Relaxed structures from a DFT study of these cases:
- bis(ethylcyclopentadienyl)ruthenium adsorbed on a full inhibitor layer of HCOOH (bound by HCOOH + NH2* → CHO2* + NH3; 4.3 per nm²) on amorphous Si3N4 with 4.3 NH2 and 4.3 NH per nm²
- the reaction N-H* + Ru(EtCp)2 → N-Ru(EtCp)* + EtCpH (Ru(EtCp)2 = bis(ethylcyclopentadienyl)ruthenium) at a full inhibitor layer of HCOOH (bound by HCOOH + NH2* → CHO2* + NH3; 4.3 per nm²) on amorphous Si3N4 with 4.3 NH2 and 4.3 NH per nm²
- the reaction [CHO2]* + Ru(EtCp)2 → EtCp* + [CHO2]Ru(EtCp) (Ru(EtCp)2 = bis(ethylcyclopentadienyl)ruthenium) at a full inhibitor layer of HCOOH (bound by HCOOH + NH2* → CHO2* + NH3; 4.3 per nm²) on amorphous Si3N4 with 4.3 NH2 and 4.3 NH per nm²
- bis(ethylcyclopentadienyl)ruthenium adsorbed on a full inhibitor layer of HCOOH (bound by HCOOH + NH2* → CHO2* + NH3; 4.3 per nm²), less one molecule per cell, on amorphous Si3N4 with 4.3 NH2 and 4.3 NH per nm²
- the reaction N-H* + Ru(EtCp)2 → N-Ru(EtCp)* + EtCpH (Ru(EtCp)2 = bis(ethylcyclopentadienyl)ruthenium) at a full inhibitor layer of HCOOH (bound by HCOOH + NH2* → CHO2* + NH3; 4.3 per nm²), less one molecule per cell, on amorphous Si3N4 with 4.3 NH2 and 4.3 NH per nm²
- the reaction [CHO2]* + Ru(EtCp)2 → EtCp* + [CHO2]Ru(EtCp) (Ru(EtCp)2 = bis(ethylcyclopentadienyl)ruthenium) at a full inhibitor layer of HCOOH (bound by HCOOH + NH2* → CHO2* + NH3; 4.3 per nm²), less one molecule per cell, on amorphous Si3N4 with 4.3 NH2 and 4.3 NH per nm²

They can include metastable forms and reference structures, such as a clean host or a free molecule. Learned potentials proposed many of the starting structures, and made any amorphous part.

A slab (C19H41N41O10RuSi31), relaxed in r2SCAN+rVV10 with the first 39 atoms held:
143
Lattice="10.7284 0 0 0.5929 10.8538 0 0 0 27.5" pbc="T T F"
H 2.188 4.547 6
H 5.754 2.33 6.18
H 10.494 4.261 6.169
H 3.997 7.335 6.398
H 6.981 8.052 6.417
H 3.483 2.948 6.589
H 6.258 10.457 6.727
H 5.228 4.859 6.786
Si 1.007 4.577 6.898
H 1.956 8.568 7.009
H 10.335 1.802 7.178
N 3.734 6.919 7.282
Si 5.192 1.868 7.478
N 3.711 2.662 7.536
N 8.811 6.255 7.483
H 2.967 10.382 7.474
N 5.474 0.144 7.553
H 8.732 0.884 7.605
H 11.187 8.916 7.608
N 0.959 6.191 7.706
Si 7.428 7.49 7.714
N 8.138 0.096 7.828
Si 4.791 5.75 7.882
Si 2.231 7.385 7.867
N 10.335 8.554 8.019
N 1.193 3.546 8.275
Si 10.277 6.88 8.401
N 3.258 10.443 8.433
Si 10.619 2.415 8.501
N 6.178 6.616 8.522
Si 6.697 0.455 8.707
N 6.376 2.136 8.839
Si 2.889 3.427 8.774
Si 9.291 9.658 8.783
Si 8.696 4.95 8.914
N 7.897 8.588 8.904
N 9.094 3.269 8.985
N 3.942 4.813 9.137
N 2.371 7.853 9.543
Si 2.266 0.797 9.615
N 0.544 1.146 9.571
Si 3.481 9.262 9.637
Si 7.493 3.035 9.826
N 9.798 5.96 9.789
N 7.268 4.74 9.88
N 3.09 2.263 9.99
N 4.98 8.645 10.032
Si 6.64 8.914 10.039
Si 6.416 6.196 10.216
N 7.106 10.529 10.341
N 9.646 10.533 10.31
Si 3.924 5.093 10.828
N 3.418 10.564 10.809
Si 10.529 0.258 10.9
Si 1.953 7.076 11.11
N 7.046 7.579 11.083
N 5.001 6.295 11.232
N 2.291 5.343 11.273
N 7.78 2.469 11.45
Si 10.02 5.754 11.454
Si 8.429 10.333 11.506
Si 3.669 2.456 11.609
N 4.658 3.8 11.629
Si 4.691 7.943 11.639
N 0.96 9.675 11.614
N 10.503 4.109 11.826
N 11.097 7.056 11.759
N 4.749 1.262 12.186
N 3.025 7.997 12.15
N 10.482 1.355 12.283
Si 9.428 2.752 12.259
Si 1.435 4.233 12.319
Si 4.381 10.704 12.257
N 8.951 8.863 12.353
Si 6.449 1.745 12.489
N 2.212 2.701 12.538
N 8.685 5.993 12.498
Si 7.934 7.501 12.507
Si 10.63 8.573 12.453
H 4.896 4.112 12.569
N 5.275 9.274 12.617
N 7.396 0.396 12.889
Si 2.129 9.368 12.858
Si 1.298 1.394 13.198
N 2.94 10.842 13.311
H 8.729 5.453 13.356
H 5.461 9.116 13.603
H 7.787 10.689 13.707
O 6.248 2.814 13.78
O 9.028 3.163 13.822
O 1.339 4.922 13.868
O 7.012 7.555 13.923
N 0.854 8.825 13.88
O 3.567 5.099 14.16
C 2.436 5.262 14.547
O 0.754 1.766 14.737
H 3.751 7.636 14.664
H 0.933 8.216 14.681
H 8.927 1.35 14.775
C 5.739 2.344 14.936
C 8.863 2.433 14.943
C 7.649 7.522 15.108
O 5.611 1.173 15.183
O 8.847 7.46 15.219
H 2.179 5.728 15.509
H 4.412 10.153 15.492
H 5.468 3.162 15.612
C 4.154 7.917 15.625
O 2.675 2.428 15.728
C 1.499 2.199 15.769
H 6.938 7.561 15.942
O 8.651 2.948 16.002
C 4.532 9.232 16.046
H 0.814 10.137 16.363
H 11.003 7.512 16.598
H 0.866 2.331 16.658
H 4.336 5.938 16.657
C 4.463 7.009 16.686
H 7.451 10.413 16.849
C 1.081 9.513 17.203
C 0.823 8.111 17.311
H 0.477 5.234 17.384
Ru 2.992 8.469 17.39
C 5.074 9.146 17.368
H 2.216 5.1 17.702
H 4.682 0.357 17.802
C 5.024 7.768 17.759
C 7.225 10.288 17.909
C 5.709 10.263 18.131
C 1.231 5.137 18.17
H 7.691 9.361 18.253
H 7.096 0.265 18.445
C 1.74 9.93 18.398
H 1.48 0.077 18.626
C 1.323 7.651 18.57
H 1.058 4.185 18.674
H 5.367 7.373 18.704
C 1.154 6.289 19.164
C 1.891 8.784 19.236
H 5.49 10.153 19.197
H 10.907 6.263 19.669
H 1.908 6.154 19.944
H 2.349 8.766 20.214

A slab (C19H41N41O10RuSi31), relaxed in r2SCAN+rVV10 with the first 39 atoms held:
143
Lattice="10.7284 0 0 0.5929 10.8538 0 0 0 27.5" pbc="T T F"
H 2.188 4.547 6
H 5.754 2.33 6.18
H 10.494 4.261 6.169
H 3.997 7.335 6.398
H 6.981 8.052 6.417
H 3.483 2.948 6.589
H 6.258 10.457 6.727
H 5.228 4.859 6.786
Si 1.007 4.577 6.898
H 1.956 8.568 7.009
H 10.335 1.802 7.178
N 3.734 6.919 7.282
Si 5.192 1.868 7.478
N 3.711 2.662 7.536
N 8.811 6.255 7.483
H 2.967 10.382 7.474
N 5.474 0.144 7.553
H 8.732 0.884 7.605
H 11.187 8.916 7.608
N 0.959 6.191 7.706
Si 7.428 7.49 7.714
N 8.138 0.096 7.828
Si 4.791 5.75 7.882
Si 2.231 7.385 7.867
N 10.335 8.554 8.019
N 1.193 3.546 8.275
Si 10.277 6.88 8.401
N 3.258 10.443 8.433
Si 10.619 2.415 8.501
N 6.178 6.616 8.522
Si 6.697 0.455 8.707
N 6.376 2.136 8.839
Si 2.889 3.427 8.774
Si 9.291 9.658 8.783
Si 8.696 4.95 8.914
N 7.897 8.588 8.904
N 9.094 3.269 8.985
N 3.942 4.813 9.137
N 2.371 7.853 9.543
Si 2.266 0.797 9.615
N 0.544 1.146 9.571
Si 3.481 9.262 9.637
Si 7.493 3.035 9.826
N 9.798 5.96 9.789
N 7.268 4.74 9.879
N 3.09 2.263 9.99
N 4.98 8.645 10.033
Si 6.64 8.914 10.039
Si 6.416 6.196 10.216
N 7.106 10.529 10.341
N 9.646 10.533 10.31
Si 3.925 5.093 10.828
N 3.417 10.564 10.809
Si 10.528 0.258 10.9
Si 1.953 7.076 11.109
N 7.046 7.579 11.083
N 5.001 6.294 11.232
N 2.292 5.342 11.272
N 7.78 2.471 11.451
Si 10.02 5.754 11.454
Si 8.429 10.332 11.506
Si 3.67 2.455 11.609
N 4.659 3.799 11.63
Si 4.691 7.943 11.64
N 0.958 9.676 11.615
N 10.505 4.109 11.825
N 11.097 7.056 11.757
N 3.025 7.997 12.149
N 4.75 1.261 12.187
N 10.481 1.357 12.282
Si 9.428 2.754 12.259
Si 1.437 4.233 12.32
Si 4.38 10.704 12.257
N 8.951 8.861 12.351
Si 6.45 1.743 12.493
N 2.212 2.7 12.539
N 8.686 5.993 12.498
Si 7.934 7.501 12.506
Si 10.63 8.572 12.452
H 4.895 4.11 12.571
N 5.274 9.274 12.619
N 7.399 0.395 12.888
Si 2.128 9.368 12.858
Si 1.296 1.394 13.197
N 2.938 10.842 13.311
H 8.729 5.452 13.355
H 5.454 9.119 13.606
H 7.794 10.691 13.709
O 6.247 2.801 13.791
O 9.032 3.175 13.82
O 1.346 4.926 13.868
O 7.013 7.558 13.922
N 0.854 8.821 13.88
O 3.575 5.107 14.155
C 2.444 5.271 14.543
O 0.75 1.764 14.736
H 3.709 7.72 14.654
H 0.93 8.207 14.679
H 8.903 1.374 14.793
C 5.757 2.315 14.95
C 8.873 2.46 14.952
C 7.65 7.536 15.107
O 5.654 1.143 15.195
O 8.847 7.464 15.221
H 2.191 5.743 15.503
H 5.476 3.126 15.631
C 4.115 7.984 15.619
H 4.261 10.23 15.572
O 2.685 2.391 15.721
C 1.506 2.18 15.767
H 6.937 7.594 15.938
O 8.7 2.99 16.01
C 4.427 9.298 16.091
H 0.637 9.876 16.399
H 4.414 5.975 16.56
C 4.485 7.05 16.636
H 11.053 7.217 16.641
H 0.879 2.313 16.66
C 0.957 9.279 17.24
C 0.82 7.86 17.354
Ru 2.948 8.394 17.416
C 4.99 9.166 17.398
H 0.58 4.964 17.512
H 2.348 4.98 17.645
C 5.027 7.776 17.745
H 5.326 9.985 18.014
C 1.417 4.936 18.214
C 1.587 9.756 18.427
C 1.365 7.45 18.614
H 1.833 10.783 18.649
H 1.383 3.974 18.729
H 6.626 6.787 18.721
C 5.623 7.158 18.972
C 1.342 6.081 19.216
H 5.036 6.274 19.239
C 1.836 8.631 19.271
H 0.421 5.982 19.805
H 2.167 6.002 19.931
H 6.386 8.943 19.944
C 5.726 8.101 20.162
H 2.287 8.659 20.251
H 4.746 8.504 20.424
H 6.13 7.583 21.032

A slab (C5H23N41O10Si31), relaxed in r2SCAN+rVV10 with the first 39 atoms held:
110
Lattice="10.7284 0 0 0.5929 10.8538 0 0 0 25" pbc="T T F"
H 2.188 4.547 6
H 5.754 2.33 6.18
H 10.494 4.261 6.169
H 3.997 7.335 6.398
H 6.981 8.052 6.418
H 3.483 2.948 6.589
H 6.258 10.457 6.727
H 5.228 4.859 6.786
Si 1.007 4.577 6.898
H 1.956 8.568 7.009
H 10.335 1.802 7.179
N 3.734 6.919 7.282
Si 5.192 1.868 7.478
N 3.711 2.662 7.536
N 8.811 6.255 7.483
H 2.967 10.382 7.474
N 5.474 0.144 7.553
H 8.732 0.884 7.606
H 11.187 8.916 7.608
N 0.959 6.191 7.706
Si 7.428 7.49 7.714
N 8.138 0.096 7.828
Si 4.791 5.75 7.882
Si 2.231 7.385 7.867
N 10.335 8.554 8.019
N 1.193 3.546 8.275
Si 10.277 6.88 8.401
N 3.258 10.443 8.433
Si 10.619 2.415 8.501
N 6.178 6.616 8.522
Si 6.697 0.455 8.707
N 6.376 2.136 8.839
Si 2.889 3.427 8.774
Si 9.291 9.658 8.783
Si 8.696 4.95 8.914
N 7.897 8.588 8.904
N 9.094 3.269 8.985
N 3.942 4.813 9.137
N 2.371 7.853 9.543
Si 2.264 0.797 9.615
N 0.541 1.143 9.57
Si 3.479 9.263 9.637
Si 7.494 3.034 9.828
N 9.798 5.958 9.791
N 7.271 4.741 9.886
N 3.09 2.262 9.989
N 4.976 8.643 10.028
Si 6.636 8.915 10.036
Si 6.417 6.198 10.213
N 7.105 10.527 10.34
N 9.645 10.519 10.315
Si 3.927 5.093 10.83
N 3.411 10.563 10.811
Si 10.525 0.26 10.9
Si 1.955 7.073 11.105
N 7.048 7.581 11.078
N 5.004 6.296 11.235
N 2.292 5.342 11.265
N 7.781 2.466 11.451
Si 10.023 5.752 11.461
Si 8.425 10.322 11.508
Si 3.672 2.456 11.608
N 4.66 3.8 11.631
Si 4.687 7.944 11.637
N 0.952 9.678 11.622
N 11.1 7.057 11.748
N 10.508 4.109 11.828
N 3.022 7.999 12.146
N 4.747 1.259 12.184
N 10.481 1.356 12.279
Si 9.428 2.752 12.265
Si 1.441 4.235 12.319
Si 4.37 10.709 12.261
Si 10.627 8.567 12.441
N 8.943 8.85 12.37
Si 6.449 1.736 12.494
N 2.214 2.7 12.535
N 8.722 6.019 12.535
Si 7.92 7.492 12.513
H 4.921 4.107 12.566
N 5.266 9.28 12.608
N 7.393 0.383 12.885
Si 2.126 9.363 12.857
Si 1.294 1.397 13.199
H 8.543 5.364 13.291
N 2.93 10.838 13.316
H 5.575 9.162 13.564
H 7.804 10.69 13.716
O 6.254 2.791 13.783
O 9.042 3.169 13.822
O 1.382 4.914 13.875
O 7.003 7.605 13.92
N 0.849 8.801 13.882
O 3.601 5.271 14.118
C 2.475 5.282 14.545
H 0.932 8.14 14.64
O 0.747 1.774 14.73
O 6.941 5.49 14.74
H 8.836 1.37 14.784
C 6.608 6.637 14.778
C 5.779 2.315 14.955
C 8.885 2.452 14.957
O 5.661 1.143 15.196
H 5.932 7.059 15.534
H 5.54 3.134 15.64
H 2.215 5.615 15.56
C 1.474 2.274 15.746
O 2.635 2.566 15.687
O 8.801 2.975 16.027
H 0.84 2.388 16.636

A slab (C19H41N41O10RuSi31), relaxed in r2SCAN+rVV10 with the first 39 atoms held:
143
Lattice="10.7284 0 0 0.5929 10.8538 0 0 0 27.5" pbc="T T F"
H 2.188 4.547 6
H 5.754 2.33 6.18
H 10.494 4.261 6.169
H 3.997 7.335 6.398
H 6.981 8.052 6.417
H 3.483 2.948 6.589
H 6.258 10.457 6.727
H 5.228 4.859 6.786
Si 1.007 4.577 6.898
H 1.956 8.568 7.009
H 10.335 1.802 7.178
N 3.734 6.919 7.282
Si 5.192 1.868 7.478
N 3.711 2.662 7.536
N 8.811 6.255 7.483
H 2.967 10.382 7.474
N 5.474 0.144 7.553
H 8.732 0.884 7.605
H 11.187 8.916 7.608
N 0.959 6.191 7.706
Si 7.428 7.49 7.714
N 8.138 0.096 7.828
Si 4.791 5.75 7.882
Si 2.231 7.385 7.867
N 10.335 8.554 8.019
N 1.193 3.546 8.275
Si 10.277 6.88 8.401
N 3.258 10.443 8.433
Si 10.619 2.415 8.501
N 6.178 6.616 8.522
Si 6.697 0.455 8.707
N 6.376 2.136 8.839
Si 2.889 3.427 8.774
Si 9.291 9.658 8.783
Si 8.696 4.95 8.914
N 7.897 8.588 8.904
N 9.094 3.269 8.985
N 3.942 4.813 9.137
N 2.371 7.853 9.543
Si 2.258 0.796 9.612
N 0.534 1.139 9.574
Si 3.476 9.263 9.639
Si 7.494 3.036 9.824
N 9.801 5.96 9.795
N 7.269 4.741 9.883
N 3.09 2.259 9.982
N 4.974 8.646 10.034
Si 6.635 8.914 10.034
Si 6.417 6.199 10.212
N 7.105 10.526 10.341
N 9.643 10.504 10.322
Si 3.921 5.104 10.826
N 3.404 10.565 10.808
Si 10.527 0.234 10.908
Si 1.94 7.091 11.114
N 7.059 7.58 11.068
N 5.005 6.3 11.235
N 2.283 5.352 11.251
N 7.78 2.472 11.448
Si 10.02 5.761 11.468
Si 8.423 10.307 11.516
Si 3.672 2.458 11.596
N 4.654 3.806 11.626
Si 4.677 7.946 11.642
N 0.947 9.661 11.645
N 10.498 4.109 11.832
N 11.09 7.065 11.78
N 4.742 1.262 12.179
N 3.019 8.004 12.153
N 10.479 1.349 12.281
Si 9.427 2.749 12.256
Si 1.439 4.237 12.297
Si 4.364 10.71 12.253
N 8.932 8.845 12.413
Si 6.444 1.741 12.479
N 2.211 2.704 12.513
N 8.705 6.004 12.531
Si 7.91 7.481 12.51
Si 10.632 8.567 12.538
H 4.896 4.112 12.567
N 5.265 9.284 12.61
N 7.385 0.39 12.878
Si 2.109 9.353 12.901
Si 1.298 1.402 13.177
H 8.562 5.373 13.315
N 2.929 10.847 13.312
H 5.544 9.159 13.574
H 7.765 10.699 13.702
O 6.25 2.794 13.779
O 9.027 3.125 13.832
O 1.389 4.938 13.838
O 6.918 7.524 13.878
N 0.878 8.774 13.966
O 3.603 5.355 14.065
C 2.461 5.436 14.451
H 9.025 1.246 14.633
O 0.788 1.86 14.707
C 8.905 2.303 14.893
C 6.712 6.622 14.858
C 5.811 2.315 14.958
O 7.261 5.565 14.974
H 9.504 7.335 15.046
H 9.382 10.152 14.969
O 5.687 1.143 15.205
H 3.796 7.841 15.35
H 7.88 9.304 15.293
H 2.159 5.965 15.362
C 1.531 2.478 15.639
O 2.725 2.593 15.615
H 5.957 7 15.562
H 5.597 3.132 15.654
C 8.905 9.454 15.664
H 3.165 10.45 15.671
C 9.636 8.13 15.772
O 8.675 2.706 15.996
Ru 1.075 8.493 15.986
H 9.69 5.256 16.059
C 3.205 8.272 16.147
C 2.87 9.636 16.318
H 0.882 2.868 16.435
H 0.634 5.412 16.611
C 10.325 5.343 16.942
C 9.907 7.877 17.127
C 8.876 9.958 17.073
H 0.389 0.752 17.25
C 2.545 7.525 17.198
H 7.882 0.071 17.346
H 2.631 6.463 17.379
H 10.198 4.417 17.505
C 2 9.757 17.469
C 9.944 6.533 17.804
H 2.792 1.241 17.944
C 9.446 9.059 17.887
C 0.89 0.181 18.037
C 1.878 8.458 18.038
H 8.929 6.372 18.193
C 2.014 1.006 18.671
H 10.585 6.578 18.692
H 0.712 10.814 18.777
H 1.303 8.219 18.919
H 9.555 9.15 18.962
H 1.623 1.946 19.066
H 2.477 0.459 19.494

A slab (C12H31N41O10RuSi31), relaxed in r2SCAN+rVV10 with the first 39 atoms held:
126
Lattice="10.7284 0 0 0.5929 10.8538 0 0 0 27.5" pbc="T T F"
H 2.188 4.547 6
H 5.754 2.33 6.18
H 10.494 4.261 6.169
H 3.997 7.335 6.398
H 6.981 8.052 6.417
H 3.483 2.948 6.589
H 6.258 10.457 6.727
H 5.228 4.859 6.786
Si 1.007 4.577 6.898
H 1.956 8.568 7.009
H 10.335 1.802 7.178
N 3.734 6.919 7.282
Si 5.192 1.868 7.478
N 3.711 2.662 7.536
N 8.811 6.255 7.483
H 2.967 10.382 7.474
N 5.474 0.144 7.553
H 8.732 0.884 7.605
H 11.187 8.916 7.608
N 0.959 6.191 7.706
Si 7.428 7.49 7.714
N 8.138 0.096 7.828
Si 4.791 5.75 7.882
Si 2.231 7.385 7.867
N 10.335 8.554 8.019
N 1.193 3.546 8.275
Si 10.277 6.88 8.401
N 3.258 10.443 8.433
Si 10.619 2.415 8.501
N 6.178 6.616 8.522
Si 6.697 0.455 8.707
N 6.376 2.136 8.839
Si 2.889 3.427 8.774
Si 9.291 9.658 8.783
Si 8.696 4.95 8.914
N 7.897 8.588 8.904
N 9.094 3.269 8.985
N 3.942 4.813 9.137
N 2.371 7.853 9.543
Si 2.261 0.797 9.614
N 0.537 1.143 9.569
Si 3.479 9.263 9.639
Si 7.495 3.034 9.826
N 9.799 5.955 9.79
N 7.269 4.74 9.883
N 3.088 2.262 9.989
N 4.977 8.642 10.032
Si 6.638 8.913 10.038
Si 6.42 6.199 10.212
N 7.105 10.527 10.344
N 9.642 10.51 10.321
Si 3.928 5.097 10.829
N 3.411 10.566 10.81
Si 10.526 0.251 10.899
Si 1.95 7.075 11.103
N 7.066 7.576 11.068
N 5.009 6.297 11.239
N 2.291 5.342 11.264
N 7.782 2.468 11.449
Si 10.022 5.749 11.46
Si 8.423 10.317 11.517
Si 3.669 2.456 11.608
N 4.658 3.8 11.63
Si 4.678 7.945 11.64
N 0.954 9.673 11.62
N 11.093 7.059 11.741
N 10.508 4.106 11.832
N 3.017 7.998 12.145
N 4.742 1.26 12.192
N 10.482 1.351 12.279
Si 9.43 2.749 12.262
Si 1.442 4.237 12.321
Si 4.364 10.707 12.262
N 8.939 8.85 12.405
Si 6.446 1.741 12.488
N 2.213 2.701 12.537
N 8.712 6.003 12.529
Si 7.919 7.482 12.513
Si 10.63 8.561 12.458
H 4.907 4.106 12.569
N 5.264 9.28 12.609
N 7.39 0.39 12.887
Si 2.113 9.349 12.876
Si 1.296 1.394 13.196
H 8.595 5.382 13.324
N 2.925 10.832 13.32
H 5.548 9.152 13.571
H 7.806 10.707 13.725
O 6.259 2.81 13.773
O 9.047 3.145 13.832
O 1.377 4.939 13.863
O 6.933 7.54 13.877
N 0.865 8.724 13.902
O 3.592 5.313 14.105
C 2.455 5.392 14.504
H 8.909 1.305 14.722
O 0.759 1.781 14.73
C 6.508 6.556 14.699
C 8.921 2.381 14.937
O 7.066 5.512 14.876
C 5.813 2.354 14.959
O 5.7 1.185 15.226
H 5.578 6.851 15.202
H 8.089 9.307 15.277
H 2.17 5.872 15.45
H 5.587 3.183 15.636
C 1.485 2.287 15.742
O 2.651 2.56 15.693
H 9.072 6.696 15.818
Ru 0.532 8.487 15.799
O 8.821 2.857 16.03
C 8.291 9.546 16.326
H 8.564 10.604 16.376
C 9.675 7.323 16.461
H 0.842 2.427 16.623
C 9.435 8.712 16.79
H 6.209 9.917 16.786
H 0.571 5.921 17.115
H 6.734 8.249 17.117
C 10.858 6.906 17.158
C 7.029 9.301 17.157
C 10.469 9.115 17.702
C 0.609 8.013 17.92
H 10.586 10.109 18.106
H 7.199 9.554 18.204
H 1.514 8.027 18.507

A slab (C5H23N41O10Si31), relaxed in r2SCAN+rVV10 with the first 39 atoms held:
110
Lattice="10.7284 0 0 0.5929 10.8538 0 0 0 25" pbc="T T F"
H 2.188 4.547 6
H 5.754 2.33 6.18
H 10.494 4.261 6.169
H 3.997 7.335 6.398
H 6.981 8.052 6.418
H 3.483 2.948 6.589
H 6.258 10.457 6.727
H 5.228 4.859 6.786
Si 1.007 4.577 6.898
H 1.956 8.568 7.009
H 10.335 1.802 7.179
N 3.734 6.919 7.282
Si 5.192 1.868 7.478
N 3.711 2.662 7.536
N 8.811 6.255 7.483
H 2.967 10.382 7.474
N 5.474 0.144 7.553
H 8.732 0.884 7.606
H 11.187 8.916 7.608
N 0.959 6.191 7.706
Si 7.428 7.49 7.714
N 8.138 0.096 7.828
Si 4.791 5.75 7.882
Si 2.231 7.385 7.867
N 10.335 8.554 8.019
N 1.193 3.546 8.275
Si 10.277 6.88 8.401
N 3.258 10.443 8.433
Si 10.619 2.415 8.501
N 6.178 6.616 8.522
Si 6.697 0.455 8.707
N 6.376 2.136 8.839
Si 2.889 3.427 8.774
Si 9.291 9.658 8.783
Si 8.696 4.95 8.914
N 7.897 8.588 8.904
N 9.094 3.269 8.985
N 3.942 4.813 9.137
N 2.371 7.853 9.543
Si 2.269 0.799 9.611
N 0.549 1.14 9.554
Si 3.479 9.263 9.638
Si 7.492 3.036 9.827
N 9.806 5.951 9.792
N 7.268 4.742 9.879
N 3.09 2.265 9.991
N 4.977 8.647 10.028
Si 6.636 8.922 10.035
Si 6.415 6.199 10.217
N 7.106 10.535 10.338
N 9.647 10.536 10.301
Si 3.921 5.094 10.826
N 3.421 10.569 10.809
Si 10.535 0.252 10.881
Si 1.954 7.077 11.114
N 7.025 7.592 11.088
N 4.997 6.293 11.23
N 2.291 5.341 11.285
N 7.778 2.475 11.454
Si 10.011 5.762 11.466
Si 8.431 10.336 11.5
Si 3.67 2.458 11.608
N 4.657 3.803 11.629
Si 4.698 7.943 11.637
N 0.969 9.672 11.6
N 11.099 7.058 11.763
N 10.491 4.119 11.891
N 4.751 1.269 12.192
N 10.493 1.357 12.241
N 3.031 7.996 12.151
Si 9.421 2.742 12.267
Si 1.442 4.237 12.344
N 8.957 8.869 12.325
Si 4.38 10.71 12.258
Si 10.631 8.581 12.443
Si 6.455 1.74 12.497
N 2.22 2.7 12.548
N 8.673 6.011 12.492
Si 7.936 7.516 12.497
H 4.909 4.115 12.564
N 5.271 9.28 12.614
N 7.381 0.379 12.879
Si 2.132 9.366 12.853
Si 1.277 1.387 13.176
N 2.938 10.844 13.312
H 8.748 5.528 13.396
H 5.526 9.14 13.582
O 6.266 2.831 13.774
H 7.941 10.739 13.758
O 8.995 2.809 13.866
O 1.364 4.924 13.894
O 7.035 7.574 13.933
N 0.849 8.84 13.873
O 3.576 4.927 14.336
O 0.786 1.834 14.701
C 2.432 5.14 14.657
H 0.856 8.244 14.685
C 5.713 2.432 14.927
C 9.041 3.548 14.963
O 8.884 4.741 15.008
C 7.706 7.656 15.098
O 5.46 1.288 15.204
O 8.897 7.763 15.188
H 5.525 3.29 15.586
H 2.138 5.535 15.638
H 2.569 1.474 15.667
C 1.61 2.009 15.757
H 9.212 2.931 15.853
H 7.016 7.622 15.951
O 1.296 2.678 16.697

A slab (C19H41N41O10RuSi31), relaxed in r2SCAN+rVV10 with the first 39 atoms held:
143
Lattice="10.7284 0 0 0.5929 10.8538 0 0 0 27.5" pbc="T T F"
H 2.188 4.547 6
H 5.754 2.33 6.18
H 10.494 4.261 6.169
H 3.997 7.335 6.398
H 6.981 8.052 6.417
H 3.483 2.948 6.589
H 6.258 10.457 6.727
H 5.228 4.859 6.786
Si 1.007 4.577 6.898
H 1.956 8.568 7.009
H 10.335 1.802 7.178
N 3.734 6.919 7.282
Si 5.192 1.868 7.478
N 3.711 2.662 7.536
N 8.811 6.255 7.483
H 2.967 10.382 7.474
N 5.474 0.144 7.553
H 8.732 0.884 7.605
H 11.187 8.916 7.608
N 0.959 6.191 7.706
Si 7.428 7.49 7.714
N 8.138 0.096 7.828
Si 4.791 5.75 7.882
Si 2.231 7.385 7.867
N 10.335 8.554 8.019
N 1.193 3.546 8.275
Si 10.277 6.88 8.401
N 3.258 10.443 8.433
Si 10.619 2.415 8.501
N 6.178 6.616 8.522
Si 6.697 0.455 8.707
N 6.376 2.136 8.839
Si 2.889 3.427 8.774
Si 9.291 9.658 8.783
Si 8.696 4.95 8.914
N 7.897 8.588 8.904
N 9.094 3.269 8.985
N 3.942 4.813 9.137
N 2.371 7.853 9.543
Si 2.266 0.801 9.623
N 0.545 1.157 9.579
Si 3.485 9.258 9.631
Si 7.492 3.037 9.825
N 9.8 5.954 9.78
N 7.268 4.74 9.877
N 3.06 2.286 10.034
N 4.982 8.632 10.012
Si 6.636 8.922 10.032
Si 6.416 6.194 10.211
N 7.101 10.536 10.337
N 9.649 10.559 10.304
Si 3.915 5.075 10.832
N 3.443 10.56 10.793
Si 10.524 0.297 10.921
Si 1.964 7.054 11.091
N 7.02 7.59 11.086
N 5.004 6.272 11.223
N 2.279 5.317 11.266
Si 10.021 5.769 11.443
N 7.761 2.491 11.46
Si 8.432 10.351 11.495
Si 4.713 7.923 11.619
N 0.969 9.703 11.607
Si 3.609 2.453 11.683
N 4.607 3.796 11.694
N 11.105 7.072 11.713
N 10.489 4.121 11.837
N 3.043 7.98 12.116
N 4.733 1.269 12.226
Si 4.393 10.69 12.24
N 10.455 1.38 12.312
Si 9.415 2.778 12.259
N 8.965 8.881 12.315
Si 1.415 4.233 12.353
Si 10.641 8.583 12.406
Si 6.44 1.743 12.497
N 8.696 6.032 12.474
Si 7.947 7.529 12.484
H 4.864 4.14 12.615
N 5.292 9.261 12.592
N 2.169 2.692 12.676
Si 2.161 9.34 12.811
N 7.383 0.392 12.875
N 2.975 10.799 13.279
Si 1.25 1.327 13.376
H 8.802 5.597 13.399
H 5.525 9.117 13.566
H 7.879 10.729 13.737
O 6.253 2.787 13.825
O 8.959 3.026 13.841
O 1.247 5.073 13.816
N 0.882 8.771 13.84
O 7.062 7.583 13.93
O 3.423 5.546 14.176
C 2.26 5.591 14.493
H 0.911 8.107 14.598
H 0.893 10.664 14.724
C 8.658 3.758 14.893
C 5.984 2.286 15.039
H 3.688 3.231 14.991
O 8.698 4.961 14.976
C 0.624 0.806 15.109
C 7.695 7.717 15.105
O 8.878 7.87 15.238
O 5.957 1.109 15.303
H 9.239 1.505 15.315
H 1.903 6.087 15.41
H 3.506 0.757 15.561
O 1.86 3.073 15.714
H 8.345 3.139 15.738
H 3.607 9.969 15.695
C 10.161 1.344 15.843
H 5.787 3.078 15.774
C 3.124 3.177 15.943
H 6.978 7.674 15.938
C 2.965 0.078 16.221
C 1.532 0.466 16.28
H 10.274 5.359 16.857
O 3.713 3.228 17.016
C 10.165 0.855 17.172
Ru 0.504 2.673 17.286
C 0.768 0.39 17.438
H 5.317 10.611 17.41
C 10.591 4.687 17.64
C 4.262 10.837 17.566
H 9.308 0.721 17.817
H 2.07 5.068 17.858
H 3.607 0.937 18.093
H 8.69 3.625 18.187
C 1.179 4.564 18.203
H 3.836 10.053 18.197
C 9.751 3.76 18.341
H 1.123 0.012 18.385
C 1.175 3.592 19.232
C 10.564 3.071 19.301
H 3.232 3.214 19.423
H 10.222 2.306 19.981
H 2.068 1.076 20.111
C 2.353 3.222 20.073
C 2.215 1.899 20.811
H 2.511 4.027 20.801
H 3.114 1.687 21.39
H 1.371 1.909 21.505
